Relaxed surfaces of Ni14GaAs (P4/mmm)

Miller indices refer to the conventional cell with roughly a = 5.0 Å, c = 7.0 Å. A slab's termination, or an adsorbate's site, needn't be the most stable one. Unless it was free, the lattice is the bulk crystal's, which may come from another functional.

A (101) slab (3 As, 3 Ga and 42 Ni atoms, net moment 26 μB), relaxed in r2SCAN with the first 16 atoms held:
48
Lattice="4.9783 0 0 0 8.591 0 0 0 24.1676" pbc="T T F"
Ni 1.245 6.38 11.047
Ni 3.733 6.38 11.047
Ni 1.245 2.148 11.091
Ni 3.733 2.148 11.091
Ni 0 4.264 11.069
Ni 2.489 4.264 11.069
Ga 0 8.559 11.069
Ni 2.489 8.559 11.069
Ni 1.245 0.705 13.12
Ni 3.733 0.705 13.12
Ni 0 2.821 13.098
Ni 2.489 2.821 13.098
Ni 1.245 4.938 13.075
Ni 3.733 4.938 13.075
Ni 0 7.117 13.098
As 2.489 7.117 13.098
Ga 0 2.831 6.85
Ni 1.252 0.654 7.044
Ni 3.726 0.654 7.044
Ni 2.489 7.106 7.028
Ni 2.489 2.836 7.065
Ni 1.249 5.007 7.075
Ni 3.729 5.007 7.075
Ni 0 7.126 7.05
Ni 0 1.427 9.035
Ni 0 5.703 9.033
Ni 2.489 5.703 9.047
Ni 1.242 7.839 9.027
Ni 3.736 7.839 9.027
As 2.489 1.418 9.053
Ni 1.232 3.571 9.063
Ni 3.746 3.571 9.063
Ni 0 1.382 15.113
Ni 2.489 1.386 15.136
Ni 1.253 3.516 15.111
Ni 3.726 3.516 15.111
Ga 0 5.66 15.121
Ni 2.489 5.663 15.123
Ni 1.245 7.831 15.135
Ni 3.733 7.831 15.135
Ni 1.237 2.057 17.1
Ni 3.742 2.057 17.1
Ni 0 4.23 17.143
Ni 1.233 6.421 17.122
Ni 3.745 6.421 17.122
Ni 2.489 8.537 17.108
Ni 0 8.552 17.118
As 2.489 4.247 17.223

A (001) slab (2 As, 2 Ga and 28 Ni atoms, net moment 15.9 μB), relaxed in r2SCAN with the first 16 atoms held:
32
Lattice="4.9783 0 0 0 4.9783 0 0 0 26.1944" pbc="T T F"
Ni 1.245 1.245 10.414
Ni 3.733 1.245 10.414
Ni 1.245 3.733 10.414
Ni 3.733 3.733 10.414
Ga 0 0 12.203
Ni 2.489 0 12.203
Ni 0 2.489 12.203
As 2.489 2.489 12.203
Ni 1.245 1.245 13.992
Ni 3.733 1.245 13.992
Ni 1.245 3.733 13.992
Ni 3.733 3.733 13.992
Ni 0 0 15.704
Ni 2.489 0 15.704
Ni 0 2.489 15.704
Ni 2.489 2.489 15.704
Ni 1.242 1.242 7.041
Ni 3.736 1.242 7.041
Ni 1.242 3.736 7.041
Ni 3.736 3.736 7.041
Ni 0 0 8.67
Ni 2.489 0 8.694
Ni 0 2.489 8.694
Ni 2.489 2.489 8.651
Ni 1.247 1.247 17.412
Ni 3.732 1.247 17.412
Ni 1.247 3.732 17.412
Ni 3.732 3.732 17.412
As 2.489 2.489 19.136
Ga 0 0 19.164
Ni 2.489 0 19.185
Ni 0 2.489 19.185

A (102) slab (4 As, 4 Ga and 56 Ni atoms, net moment 34 μB), relaxed in r2SCAN with the first 20 atoms held:
64
Lattice="4.9783 0 0 0 12.1719 0 0 0 25.3718" pbc="T T F"
Ni 1.245 1.959 11.222
Ni 3.733 1.959 11.222
Ni 1.245 8.089 11.285
Ni 3.733 8.089 11.285
Ni 0 4.005 11.97
As 2.489 4.005 11.97
Ni 0 10.091 11.97
Ni 2.489 10.091 11.97
Ni 1.245 6.052 12.717
Ni 3.733 6.052 12.717
Ni 1.245 12.093 12.654
Ni 3.733 12.093 12.654
Ga 0 1.969 13.401
Ni 2.489 1.969 13.401
Ni 0 8.055 13.401
Ni 2.489 8.055 13.401
Ni 1.245 4.017 14.148
Ni 3.733 4.017 14.148
Ni 1.245 10.058 14.086
Ni 3.733 10.058 14.086
Ni 1.248 2.054 7.102
Ni 3.731 2.054 7.102
Ni 0 4 7.72
Ni 2.489 4.013 7.732
Ga 0 10.228 7.67
Ni 2.489 10.03 7.853
Ni 1.23 5.995 8.408
Ni 3.749 5.995 8.408
Ni 1.261 12.148 8.397
Ni 3.718 12.148 8.397
As 2.489 7.985 9.013
Ni 0 8.129 8.996
Ni 0 1.972 9.134
Ni 2.489 1.962 9.108
Ni 1.244 4.006 9.829
Ni 3.735 4.006 9.829
Ni 1.231 10.127 9.891
Ni 3.747 10.127 9.891
Ga 0 6.079 10.535
Ni 0 12.122 10.517
Ni 2.489 12.129 10.539
Ni 2.489 6.041 10.566
Ni 0 6.018 14.834
As 2.489 12.048 14.84
Ni 0 12.089 14.809
Ni 2.489 6.028 14.853
Ni 1.246 1.964 15.541
Ni 3.732 1.964 15.541
Ni 1.246 8.042 15.507
Ni 3.733 8.042 15.507
Ni 0 3.989 16.246
Ni 2.489 3.988 16.236
Ni 2.489 10.009 16.407
Ga 0 10.099 16.381
Ni 1.261 12.142 16.943
Ni 3.717 12.142 16.943
Ni 1.24 5.972 16.975
Ni 3.738 5.972 16.975
Ni 0 1.931 17.641
As 2.489 7.9 17.636
Ni 0 7.981 17.587
Ni 2.489 1.955 17.668
Ni 1.236 3.895 18.254
Ni 3.743 3.895 18.254

A (201) slab (5 As, 5 Ga and 70 Ni atoms, net moment 42.7 μB), relaxed in r2SCAN with the first 28 atoms held:
80
Lattice="4.9783 0 0 0 14.8618 0 0 0 25.708" pbc="T T F"
Ni 0 4.096 11.082
Ni 2.489 4.096 11.082
Ni 0 11.527 11.082
Ni 2.489 11.527 11.082
Ni 1.245 2.066 11.681
Ni 3.733 2.066 11.681
Ni 1.245 9.496 11.682
Ni 3.733 9.496 11.682
Ni 0 7.394 12.255
As 2.489 7.394 12.255
Ga 0 14.825 12.255
Ni 2.489 14.825 12.255
Ni 1.245 5.292 12.828
Ni 3.733 5.292 12.828
Ni 1.245 12.723 12.829
Ni 3.733 12.723 12.829
Ni 0 3.262 13.427
Ni 2.489 3.262 13.427
Ni 0 10.693 13.427
Ni 2.489 10.693 13.427
Ni 1.245 1.232 14.027
Ni 3.733 1.232 14.027
Ni 1.245 8.663 14.026
Ni 3.733 8.663 14.026
Ga 0 6.56 14.6
Ni 2.489 6.56 14.6
Ni 0 13.991 14.6
As 2.489 13.991 14.6
Ni 1.241 3.63 7.147
Ni 3.738 3.63 7.147
Ga 0 1.525 7.389
Ni 0 9.039 7.644
As 2.489 8.985 7.649
Ni 2.489 1.597 7.659
Ni 1.239 6.966 8.181
Ni 3.74 6.966 8.181
Ni 1.249 14.389 8.201
Ni 3.729 14.389 8.201
Ni 0 4.963 8.701
Ni 2.489 4.962 8.721
Ni 2.489 12.374 8.732
Ni 0 12.36 8.764
Ni 1.23 2.911 9.349
Ni 3.749 2.911 9.349
Ni 1.256 10.346 9.297
Ni 3.723 10.346 9.297
Ni 0 0.828 9.894
As 2.489 0.804 9.947
Ga 0 8.241 9.924
Ni 2.489 8.219 9.952
Ni 1.243 6.118 10.483
Ni 3.735 6.118 10.483
Ni 1.238 13.567 10.484
Ni 3.74 13.567 10.484
Ni 1.25 4.488 15.165
Ni 3.728 4.488 15.165
Ni 1.241 11.916 15.177
Ni 3.737 11.916 15.177
Ni 0 2.441 15.746
Ni 2.489 2.443 15.76
Ni 0 9.835 15.773
Ni 2.489 9.84 15.76
Ni 1.244 0.367 16.342
Ni 3.734 0.367 16.342
Ni 1.257 7.757 16.401
Ni 3.721 7.757 16.401
Ni 0 5.721 16.959
As 2.489 5.717 16.991
Ni 2.489 13.108 17.023
Ga 0 13.096 17.078
Ni 1.235 3.649 17.473
Ni 3.743 3.649 17.473
Ni 1.255 11.033 17.491
Ni 3.724 11.033 17.491
Ni 0 1.667 18.043
Ni 2.489 1.659 18.044
Ni 0 9.046 17.997
Ni 2.489 9.078 17.991
Ni 1.248 14.551 18.572
Ni 3.73 14.551 18.572

A (001) slab (4 As, 4 Ga and 56 Ni atoms, net moment 32.2 μB), relaxed in r2SCAN:
64
Lattice="4.9783 0 0 0 9.9566 0 0 0 27.9832" pbc="T T F"
Ga 0 0.11 7.079
As 2.489 7.417 7.142
Ni 0 7.611 7.114
Ni 2.489 9.802 7.125
Ni 1.236 6.181 8.739
Ni 3.742 6.181 8.739
Ni 1.261 1.276 8.768
Ni 3.717 1.276 8.768
Ni 1.241 3.732 8.834
Ni 3.737 3.732 8.834
Ni 1.241 8.709 8.864
Ni 3.737 8.709 8.864
Ni 0 0.041 10.487
Ni 2.489 0.017 10.5
Ni 0 2.487 10.485
Ni 2.489 2.507 10.459
Ni 0 4.967 10.462
Ni 2.489 4.981 10.478
Ni 0 7.438 10.499
Ni 2.489 7.427 10.49
Ni 1.249 1.259 12.21
Ni 3.729 1.259 12.21
Ni 1.245 3.734 12.22
Ni 3.733 3.734 12.22
Ni 1.245 6.21 12.21
Ni 3.733 6.21 12.21
Ni 1.242 8.708 12.187
Ni 3.737 8.708 12.187
Ni 0 2.493 13.999
As 2.489 2.487 14.001
Ga 0 4.977 14.007
Ni 2.489 4.967 14.008
Ni 0 7.471 13.984
As 2.489 7.465 13.982
Ni 2.489 9.945 13.975
Ga 0 9.955 13.977
Ni 1.245 1.231 15.773
Ni 3.733 1.231 15.773
Ni 1.242 3.73 15.796
Ni 3.737 3.73 15.796
Ni 1.249 6.238 15.774
Ni 3.729 6.238 15.774
Ni 1.245 8.713 15.763
Ni 3.733 8.713 15.763
Ni 2.489 0.003 17.505
Ni 2.489 2.449 17.493
Ni 0 2.46 17.485
Ni 0 5.019 17.496
Ni 2.489 4.995 17.483
Ni 0 7.466 17.498
Ni 2.489 7.485 17.524
Ni 0 9.945 17.521
Ni 1.241 3.73 19.119
Ni 3.737 3.73 19.119
Ni 1.241 8.711 19.15
Ni 3.737 8.711 19.15
Ni 1.236 1.203 19.245
Ni 3.742 1.203 19.245
Ni 1.261 6.254 19.216
Ni 3.717 6.254 19.216
As 2.489 2.439 20.842
Ni 0 2.633 20.869
Ni 2.489 4.824 20.859
Ga 0 5.089 20.904
